Relaxed surfaces of CsIr2As2 (I4/mmm)

Miller indices refer to the conventional cell with roughly a = 4.0 Å, c = 15.3 Å. A slab's termination, or an adsorbate's site, needn't be the most stable one. Unless it was free, the lattice is the bulk crystal's, which may come from another functional.

A (001) slab (8 As, 4 Cs and 8 Ir atoms), relaxed in r2SCAN:
20
Lattice="5.705 0 0 0 5.705 0 0 0 31.1882" pbc="T T F"
Cs 0 0 8.429
As 2.853 0 10.506
As 0 2.853 10.506
Ir 1.426 1.426 11.889
Ir 4.279 1.426 11.889
Ir 1.426 4.279 11.889
Ir 4.279 4.279 11.889
As 0 0 13.265
As 2.853 2.853 13.262
Cs 2.853 0 15.594
Cs 0 2.853 15.594
As 0 0 17.927
As 2.853 2.853 17.923
Ir 1.427 1.427 19.299
Ir 4.278 1.427 19.299
Ir 1.427 4.278 19.299
Ir 4.278 4.278 19.299
As 2.853 0 20.682
As 0 2.853 20.682
Cs 2.853 2.853 22.76

A (101) slab (8 As, 4 Cs and 8 Ir atoms), relaxed in r2SCAN:
20
Lattice="4.0341 0 0 -2.017 7.6739 0 0 0 30.7267" pbc="T T F"
As 2.017 2.136 8.054
Ir 0 3.166 8.715
Cs 2.017 6.709 8.834
Ir 2.017 2.59 10.538
As 0 3.92 10.958
As 2.017 0.692 12.028
Ir 0 1.997 12.456
Cs 2.017 5.608 13.399
Ir 2.017 1.452 14.381
As 0 2.768 14.762
As 0 7.278 15.965
Ir 0 0.92 16.345
Cs 2.017 4.438 17.328
Ir 2.017 0.375 18.271
As 0 1.681 18.698
As 0 6.126 19.768
Ir 2.017 7.456 20.188
Cs 2.017 3.337 21.892
Ir 0 6.88 22.012
As 0 0.236 22.673

A (112) slab (12 As, 6 Cs and 12 Ir atoms), relaxed in r2SCAN:
30
Lattice="5.705 0 0 0 7.9346 0 0 0 31.3606" pbc="T T F"
As 0 4.625 8.087
Cs 2.853 7.262 8.162
Ir 1.431 3.098 9.124
Ir 4.274 3.098 9.124
As 0 1.286 9.793
As 2.853 3.814 10.862
Cs 0 5.989 11.487
Ir 1.42 1.957 11.697
Ir 4.285 1.957 11.697
As 2.853 0.179 12.503
As 0 2.703 13.511
Cs 2.853 4.883 14.311
Ir 1.425 0.899 14.351
Ir 4.28 0.899 14.351
As 0 7.041 15.175
As 2.853 1.65 16.186
Ir 1.427 7.792 17.01
Ir 4.278 7.792 17.01
Cs 0 3.808 17.05
As 2.853 5.987 17.849
As 0 0.577 18.858
Ir 1.433 6.734 19.664
Ir 4.272 6.734 19.664
Cs 2.853 2.702 19.873
As 0 4.876 20.498
As 2.853 7.405 21.568
Ir 1.421 5.593 22.236
Ir 4.284 5.593 22.236
Cs 0 1.429 23.198
As 2.853 4.066 23.274

A (102) slab (12 As, 6 Cs and 12 Ir atoms), relaxed in r2SCAN:
30
Lattice="4.0341 0 0 0 16.8635 0 0 0 26.5538" pbc="T T F"
As 0 9.039 8.157
Cs 2.017 5.926 8.603
Ir 2.017 1.548 9.112
Ir 2.017 9.863 9.055
As 0 2.722 9.43
Cs 0 13.04 9.961
As 2.017 16.22 10.017
Ir 0 0.552 10.749
Ir 0 8.874 10.684
As 2.017 10.054 11.416
As 0 6.684 11.694
Cs 2.017 3.621 12.298
Ir 2.017 7.843 12.416
Ir 2.017 16.322 12.443
As 0 0.615 13.174
As 2.017 14.065 13.38
Ir 0 6.837 14.138
Ir 0 15.222 14.111
Cs 0 11.059 14.256
As 2.017 7.997 14.859
As 0 4.626 15.138
Ir 2.017 14.128 15.805
Ir 2.017 5.807 15.87
As 0 15.323 16.537
Cs 2.017 1.64 16.593
As 2.017 11.959 17.124
Ir 0 13.132 17.442
Ir 0 4.817 17.499
Cs 0 8.754 17.95
As 2.017 5.641 18.397

A (215) slab (14 As, 7 Cs and 14 Ir atoms), relaxed in r2SCAN:
35
Lattice="9.0204 0 0 -4.5102 8.6697 0 0 0 26.5026" pbc="T T F"
Cs -1.089 7.308 6.722
As 4.652 4.526 7.927
Ir 2.845 5.901 8.4
As 3.712 7.988 9.118
Ir 5.476 6.316 9.202
As 0.938 5.197 9.622
Cs 7.31 2.686 9.798
Ir -0.876 6.703 9.982
As 4.51 0.191 10.575
Ir 1.844 7.282 10.6
Cs 3.588 3.626 11.433
As -2.699 6.106 11.399
Ir 4.516 7.786 11.409
As 0.892 1.238 12.137
Ir -1.795 8.288 12.132
Ir 5.417 0.113 12.849
As 2.697 7.136 12.868
Cs 0 4.693 13.251
As 6.323 2.25 13.635
Ir 8.114 0.602 13.654
Ir 1.795 1.097 14.371
As -0.892 8.147 14.366
Ir 4.505 1.6 15.094
As 2.699 3.279 15.104
Cs 5.432 5.759 15.07
As 0.001 0.525 15.928
Ir 7.177 2.103 15.903
Ir 0.876 2.682 16.521
Cs 1.71 6.699 16.704
As -0.938 4.188 16.88
Ir 3.544 3.069 17.301
As 5.308 1.398 17.385
Ir 6.176 3.484 18.102
As 4.369 4.86 18.576
Cs 1.089 2.077 19.781

A (215) slab (22 As, 11 Cs and 22 Ir atoms), relaxed in r2SCAN:
55
Lattice="9.0204 0 0 -4.5102 8.6697 0 0 0 32.6656" pbc="T T F"
Cs -1.004 7.17 6.672
As 4.664 4.548 7.899
Ir 2.856 5.92 8.385
As 3.726 8.002 9.108
Ir 5.492 6.339 9.173
As 0.942 5.209 9.584
Cs 7.313 2.682 9.775
Ir -0.858 6.722 9.97
As 4.512 0.204 10.593
Ir 1.847 7.295 10.585
Cs 3.591 3.606 11.37
As -2.683 6.106 11.362
Ir 4.533 7.791 11.401
As 0.91 1.232 12.166
Ir -1.791 8.284 12.154
As 2.708 7.111 12.83
Ir 5.417 0.09 12.879
Cs 0.042 4.624 13.14
Ir 8.117 0.575 13.66
As 6.315 2.208 13.667
Ir 1.806 1.047 14.433
As -0.887 8.072 14.376
Cs 5.405 5.589 14.773
Ir 4.513 1.528 15.177
As 2.707 3.162 15.228
As -0.006 0.355 15.912
Ir 7.215 2.006 15.94
Cs 1.804 6.57 16.333
Ir 0.904 2.464 16.726
As -0.897 4.115 16.754
As 5.412 1.308 17.438
Ir 3.605 2.941 17.489
Cs -1.797 7.55 17.892
Ir 6.313 3.423 18.233
As 4.495 5.068 18.289
As 1.803 2.262 18.999
Ir 0.002 3.895 19.006
Cs 3.566 8.516 19.526
Ir 2.701 4.38 19.787
As 0.9 6.029 19.836
As 7.208 3.238 20.5
Ir 5.399 4.856 20.512
Cs 4.528 0.864 21.295
Ir -0.924 5.348 21.264
As -2.73 7.033 21.304
As 3.607 4.266 22.072
Ir 1.762 5.844 22.081
Ir 4.466 6.417 22.695
Cs 0.806 1.788 22.891
As 2.666 7.931 23.081
Ir -1.884 6.801 23.492
As -0.118 5.137 23.558
Ir 0.752 7.219 24.281
As -1.056 8.591 24.766
Cs 4.613 5.97 25.994

A (113) slab (36 As, 18 Cs and 36 Ir atoms), relaxed in r2SCAN:
90
Lattice="11.41 0 0 2.8525 17.1031 0 0 0 27.494" pbc="T T F"
Cs 11.41 3.338 6.076
As 2.88 5.876 8.235
As 8.529 5.877 8.235
Cs 5.705 8.341 8.636
Cs 11.41 8.301 8.746
Ir 1.455 4.218 9.035
Ir 4.305 4.186 9.015
Ir 7.105 4.186 9.015
Ir 9.955 4.218 9.035
As 2.855 2.289 9.346
As 8.555 2.289 9.346
As 2.852 13.484 9.315
As 8.558 13.478 9.316
Ir 4.289 11.828 10.129
Ir 7.121 11.824 10.13
Ir 9.993 11.822 10.129
Ir 12.827 11.826 10.128
Cs 5.718 15.783 10.061
Cs 11.397 15.783 10.061
As 2.856 9.94 10.525
As 8.554 9.936 10.527
As 5.705 4.572 10.87
As 11.41 4.56 10.872
Ir 1.433 2.591 11.341
Ir 4.265 2.6 11.337
Ir 7.145 2.6 11.337
Ir 9.977 2.591 11.341
As 5.705 0.708 11.804
As 11.41 0.691 11.801
Cs 2.858 6.534 11.846
Cs 8.552 6.533 11.847
As 5.705 12.277 11.964
As 11.41 12.275 11.963
Ir 4.273 10.324 12.498
Ir 7.137 10.324 12.5
Ir 9.977 10.322 12.498
Ir 12.843 10.322 12.496
Cs 2.852 14.284 12.964
Cs 8.558 14.284 12.968
As 5.706 8.455 13.087
As 11.41 8.453 13.085
As 2.847 2.99 13.27
As 8.563 2.99 13.27
Ir 1.433 1.057 13.746
Ir 4.272 1.072 13.748
Ir 7.138 1.072 13.748
Ir 9.977 1.057 13.746
As 5.71 16.242 14.224
As 11.405 16.242 14.224
As 2.852 10.777 14.407
As 8.558 10.779 14.409
Cs 5.705 4.948 14.529
Cs 11.41 4.948 14.526
Ir 4.284 8.908 14.996
Ir 7.125 8.91 14.998
Ir 9.99 8.909 14.996
Ir 12.831 8.908 14.994
As 2.852 6.955 15.53
As 8.558 6.957 15.531
Cs 5.699 12.698 15.648
Cs 11.416 12.699 15.647
As 5.705 1.438 15.693
As 11.41 1.421 15.69
Ir 4.292 16.632 16.157
Ir 7.124 16.641 16.153
Ir 9.991 16.641 16.153
Ir 12.823 16.632 16.157
As 2.853 14.66 16.624
As 8.558 14.672 16.622
As 5.702 9.292 16.969
As 11.413 9.296 16.967
Cs 2.839 3.448 17.433
Cs 8.571 3.448 17.433
Ir 1.436 7.408 17.364
Ir 4.269 7.404 17.365
Ir 7.14 7.406 17.366
Ir 9.974 7.41 17.365
As 5.703 16.943 18.148
As 11.412 16.943 18.148
As 5.706 5.748 18.179
As 11.41 5.754 18.178
Ir 4.253 15.046 18.479
Ir 7.103 15.014 18.459
Ir 10.013 15.014 18.459
Ir 12.862 15.046 18.479
Cs 8.558 10.931 18.748
Cs 2.853 10.891 18.858
As 5.677 13.355 19.259
As 11.438 13.355 19.259
Cs 8.558 15.893 21.418
